Relaxed point defects in Fe3Sn2 (R-3m)

Each is one defect in a periodic cell, named by the atoms that it adds and removes. Nearby atoms may have rearranged, and its site needn't be the most stable one. Unless it was free, the lattice is the bulk crystal's, which may come from another functional.

One interstitial H atom (Fe6HSn4, net moment 14.5 μB), relaxed in r2SCAN with the lattice free:
11
Lattice="2.6716 4.6274 0 2.6716 -4.6274 0 0 12.3398 -6.6962" pbc="T T T"
Sn 2.759 7.757 -4.692
Fe 1.437 10.078 -4.471
Fe 4.082 10.078 -4.471
Fe 2.759 12.368 -4.471
H 0.088 6.214 -3.398
Fe 2.759 0.06 -2.325
Fe 1.437 2.35 -2.325
Fe 4.082 2.35 -2.325
Sn 2.759 4.672 -2.104
Sn 2.759 -1.498 -0.077
Sn 2.759 1.587 -0.022
